Relaxed structures from a DFT study of C on Si's site next to interstitial Cu in SiO2 (P3221)

They can include metastable forms, forms that only their symmetry keeps from distorting, and reference structures, such as a clean host or a free molecule. Many lattices were held, and may come from another functional. Learned potentials proposed many of the starting structures, and made any amorphous part.

A supercell with the defect (1 C, 1 Cu, 96 O and 47 Si atoms, charge +1), relaxed in r2SCAN:
145
Lattice="-12.2981 4.2602 0 -2.4596 -12.7805 0 7.3788 4.2602 10.8321" pbc="T T T"
Si -8.593 -6.275 0.02
Si -3.64 -6.259 0.023
Si -13.502 -6.31 0.052
Si -1.099 -1.889 0.106
O -4.658 -10.243 0.594
O -2.167 -6.001 0.628
O -9.534 -1.792 0.614
O -4.602 -1.842 0.558
O -7.038 2.49 0.572
O -7.129 -6.037 0.651
O -12.084 -6.147 0.799
O -11.985 2.703 0.855
O -12 -2.589 1.068
O -9.493 1.839 1.137
O -4.605 1.766 1.149
O -2.258 -11.076 1.181
O -9.59 -6.83 1.179
O -4.635 -6.728 1.206
O -7.073 -2.505 1.163
O -2.127 -2.427 1.239
Si -3.709 -10.729 1.783
Si -6.112 -6.514 1.813
Si -1.125 -6.514 1.75
Si -8.543 -2.277 1.795
Si -3.645 -2.293 1.772
Si -6.075 1.993 1.774
Si -11.007 -6.594 1.909
Si -10.865 2.148 1.89
O -6.613 -7.912 2.44
O -4.132 -3.677 2.434
O -6.599 0.598 2.392
O -1.681 -7.855 2.451
O -9.07 -3.658 2.451
O -1.813 0.683 2.507
O 0.891 -3.443 2.599
O -8.966 4.745 2.605
O -0.946 -5.346 2.85
O -3.595 -9.614 2.934
O -8.503 -1.13 2.939
O -3.717 -1.133 2.915
O -10.91 -5.461 3.049
O -6.068 -5.387 2.973
O -6.019 3.099 2.957
O 1.65 -0.979 3.108
Si -7.549 -8.526 3.601
Si -2.583 -8.54 3.595
Si -9.981 -4.27 3.639
Si -5.088 -4.272 3.603
Si -0.098 -4.221 3.615
Si -7.558 0.021 3.56
Si -2.842 0.007 3.602
Cu -0.099 0.035 3.617
C -9.734 4.269 3.617
O 1.646 1.009 4.11
O -8.458 1.236 4.146
O -8.487 -7.379 4.242
O -5.981 -3.088 4.239
O -1.138 -3.155 4.252
O -10.922 -3.118 4.263
O -3.744 1.11 4.315
O -3.489 -7.457 4.357
O -1.584 -9.308 4.612
O -8.992 3.79 4.648
O -4.151 -4.926 4.746
O -1.786 -0.654 4.683
O -9.035 -4.869 4.805
O 0.798 -4.865 4.789
O -6.666 -0.591 4.759
O -4.137 3.655 4.767
Si 1.431 2.148 5.327
Si -8.567 2.335 5.317
Si -8.505 -6.266 5.418
Si -3.596 -6.268 5.444
Si 1.323 -6.253 5.426
Si -6.098 -1.963 5.392
Si -1.256 -2.039 5.402
Si -3.684 2.273 5.457
O -7.027 -6.048 6.023
O -2.127 -5.981 6.043
O -4.643 -1.663 6.03
O 0.18 -1.69 6.036
O -2.173 2.378 6.016
O -9.514 -1.759 6.065
O 2.816 2.45 6.066
O -7.168 2.566 6.084
O 2.642 -2.413 6.398
O 0.314 1.601 6.37
O -4.578 -6.742 6.64
O 0.325 -6.744 6.595
O -7.06 -2.498 6.575
O -2.248 -2.524 6.557
O -4.69 1.875 6.648
O -7.017 6.004 6.61
Si -1.099 1.898 7.131
Si -6.066 -6.536 7.228
Si -1.142 -6.502 7.215
Si -8.515 -2.267 7.23
Si -3.696 -2.234 7.209
Si 1.232 -2.223 7.153
Si 3.821 1.973 7.25
Si -6.162 2.099 7.274
O -1.663 -7.894 7.835
O -4.265 -3.613 7.803
O 0.721 -3.611 7.799
O -1.599 0.528 7.833
O -9.03 -3.653 7.877
O 3.266 0.595 7.872
O -6.637 0.701 7.925
O -4.143 4.861 7.86
O 1.359 -1.142 8.337
O -0.975 3.044 8.263
O -6.059 -5.428 8.408
O -1.118 -5.388 8.383
O 3.856 -5.412 8.398
O -3.565 -1.143 8.387
O 3.881 3.091 8.414
O -6.106 3.237 8.428
Si 2.324 -8.509 9.046
Si -5.112 -4.272 9.009
Si -0.191 -4.222 8.994
Si -2.594 -0.008 9.001
Si 2.29 -0.013 9.011
Si -0.134 4.225 8.976
Si -7.535 -0.003 9.072
Si -5.076 4.313 9.064
O 1.348 -7.358 9.625
O -1.134 -3.087 9.644
O 1.32 1.121 9.621
O -3.505 1.198 9.553
O -1.103 5.339 9.643
O -6.036 -3.162 9.722
O 3.792 -3.16 9.733
O -5.873 5.524 9.773
O -4.09 -4.89 10.099
O 0.752 -4.84 10.154
O -6.588 -0.65 10.226
O -1.753 -0.619 10.241
O 3.199 -0.632 10.192
O -4.147 3.646 10.204
O 0.786 3.624 10.162
O 5.704 3.724 10.267
Si 1.262 -6.232 10.779
Si -3.605 2.243 10.779
Si 1.287 2.231 10.798
Si -1.117 6.513 10.758
